Relaxed crystal structures

Sc(CN2)F (Amm2), relaxed in HSE06:
{"group": "Amm2", "cell": {"a": 5.407, "b": 3.114, "c": 7.52}, "sites": [["Sc", "2a", 0, 0, 0], ["F", "2a", 0, 0, 0.2891], ["C", "2b", 0.5, 0, 0.5598], ["N", "4c", 0.2755, 0, 0.5594]]}

KSc2F7 (Cmmm), relaxed in HSE06:
{"group": "Cmmm", "cell": {"a": 6.544, "b": 10.673, "c": 4.05}, "sites": [["K", "2d", 0, 0, 0.5], ["Sc", "4i", 0, 0.3075, 0], ["F", "4j", 0, 0.2988, 0.5], ["F", "2b", 0.5, 0, 0], ["F", "8p", 0.1894, 0.1459, 0]]}

HgScO2F (Pmmm), relaxed in HSE06:
{"group": "Pmmm", "cell": {"a": 3.277, "b": 4.087, "c": 6.523}, "sites": [["Sc", "1a", 0, 0, 0], ["F", "1e", 0, 0.5, 0], ["Hg", "1d", 0.5, 0, 0.5], ["O", "2s", 0.5, 0, 0.2022]]}

Sc(CN2)F (P4/mbm), relaxed in HSE06:
{"group": "P4/mbm", "cell": {"a": 5.82, "c": 4.041}, "sites": [["Sc", "2a", 0, 0, 0], ["F", "2b", 0, 0, 0.5], ["C", "2d", 0, 0.5, 0], ["N", "4g", 0.1481, 0.6481, 0]]}
